Relaxed surfaces of Pd3Ge2 (Cmcm)

Miller indices refer to the conventional cell with roughly a = 3.3 Å, b = 12.6 Å, c = 7.8 Å. A slab's termination, or an adsorbate's site, needn't be the most stable one. Unless it was free, the lattice is the bulk crystal's, which may come from another functional.

A (130) slab (12 Ge and 18 Pd atoms), relaxed in r2SCAN:
30
Lattice="7.6943 0 0 0 7.9685 0 0 0 21.4625" pbc="T T F"
Pd 5.771 2.924 7.609
Ge 1.924 7.579 7.844
Ge 0.134 4.063 8.098
Ge 3.714 4.063 8.098
Pd 0.452 1.544 8.231
Pd 3.395 1.544 8.231
Pd 4.236 6.654 8.284
Pd 7.305 6.654 8.284
Ge 5.771 0.632 8.486
Pd 1.924 5.413 9.16
Pd 5.771 4.791 9.751
Ge 1.924 1.492 10.299
Pd 0.457 3.491 10.641
Pd 3.39 3.491 10.641
Ge 0 6.075 10.731
Ge 3.847 6.075 10.731
Pd 4.304 0.69 10.822
Pd 7.237 0.69 10.822
Ge 5.771 2.689 11.163
Pd 1.924 7.358 11.712
Pd 5.771 6.737 12.303
Ge 1.924 3.549 12.977
Pd 4.299 2.637 13.232
Pd 7.242 2.637 13.232
Pd 0.389 5.496 13.179
Pd 3.458 5.496 13.179
Ge 3.981 0.118 13.364
Ge 7.561 0.118 13.364
Ge 5.771 4.571 13.618
Pd 1.924 1.258 13.854

A (130) slab with H added as an adsorbate (12 Ge, 1 H and 18 Pd atoms), relaxed in r2SCAN with the first 18 atoms held:
31
Lattice="7.6943 0 0 0 7.9685 0 0 0 21.4625" pbc="T T F"
Pd 5.771 2.924 6.359
Ge 1.924 7.579 6.594
Ge 0.134 4.063 6.848
Ge 3.714 4.063 6.848
Pd 0.452 1.544 6.981
Pd 3.395 1.544 6.981
Pd 4.236 6.654 7.034
Pd 7.305 6.654 7.034
Ge 5.771 0.632 7.236
Pd 1.924 5.413 7.91
Pd 5.771 4.791 8.501
Ge 1.924 1.492 9.049
Pd 0.457 3.491 9.391
Pd 3.39 3.491 9.391
Ge 0 6.075 9.481
Ge 3.847 6.075 9.481
Pd 4.304 0.69 9.572
Pd 7.237 0.69 9.572
Ge 5.771 2.691 9.913
Pd 1.924 7.364 10.457
Pd 5.771 6.783 11.041
Ge 1.924 3.576 11.709
Pd 0.392 5.514 11.941
Pd 3.455 5.514 11.941
Ge 3.943 0.14 12.078
Ge 7.599 0.14 12.078
Pd 4.346 2.69 12.083
Pd 7.195 2.69 12.083
Ge 5.771 4.693 12.411
Pd 1.924 1.301 12.626
H 5.771 1.939 12.771

A (130) slab with H added as an adsorbate (12 Ge, 1 H and 18 Pd atoms), relaxed in r2SCAN with the first 18 atoms held:
31
Lattice="7.6943 0 0 0 7.9685 0 0 0 21.4625" pbc="T T F"
Pd 5.771 2.924 6.359
Ge 1.924 7.579 6.594
Ge 0.134 4.063 6.848
Ge 3.714 4.063 6.848
Pd 0.452 1.544 6.981
Pd 3.395 1.544 6.981
Pd 4.236 6.654 7.034
Pd 7.305 6.654 7.034
Ge 5.771 0.632 7.236
Pd 1.924 5.413 7.91
Pd 5.771 4.791 8.501
Ge 1.924 1.492 9.049
Pd 0.457 3.491 9.391
Pd 3.39 3.491 9.391
Ge 0 6.075 9.481
Ge 3.847 6.075 9.481
Pd 4.304 0.69 9.572
Pd 7.237 0.69 9.572
Ge 5.771 2.703 9.952
Pd 1.924 7.375 10.455
Pd 5.771 6.733 11.032
Ge 1.924 3.557 11.68
Pd 4.301 2.754 12.026
Pd 7.24 2.754 12.026
Pd 0.407 5.566 12
Pd 3.44 5.566 12
Ge 4.138 0.281 12.14
Ge 7.403 0.281 12.14
H 1.924 6.442 12.23
Ge 5.771 4.651 12.488
Pd 1.924 1.26 12.564

A (130) slab with H added as an adsorbate (12 Ge, 1 H and 18 Pd atoms), relaxed in r2SCAN with the first 18 atoms held:
31
Lattice="7.6943 0 0 0 7.9685 0 0 0 21.4625" pbc="T T F"
Pd 5.771 2.924 6.359
Ge 1.924 7.579 6.594
Ge 0.134 4.063 6.848
Ge 3.714 4.063 6.848
Pd 0.452 1.544 6.981
Pd 3.395 1.544 6.981
Pd 4.236 6.654 7.034
Pd 7.305 6.654 7.034
Ge 5.771 0.632 7.236
Pd 1.924 5.413 7.91
Pd 5.771 4.791 8.501
Ge 1.924 1.492 9.049
Pd 0.457 3.491 9.391
Pd 3.39 3.491 9.391
Ge 0 6.075 9.481
Ge 3.847 6.075 9.481
Pd 4.304 0.69 9.572
Pd 7.237 0.69 9.572
Ge 5.771 2.708 9.947
Pd 1.924 7.349 10.43
Pd 5.771 6.685 11.075
Ge 1.924 3.516 11.774
Pd 0.409 5.465 11.879
Pd 3.438 5.465 11.879
Pd 4.313 2.626 11.976
Pd 7.228 2.626 11.976
Ge 4.015 0.091 12.129
Ge 7.527 0.091 12.129
Pd 1.924 1.211 12.549
Ge 5.771 4.604 12.639
H 5.771 4.888 14.162
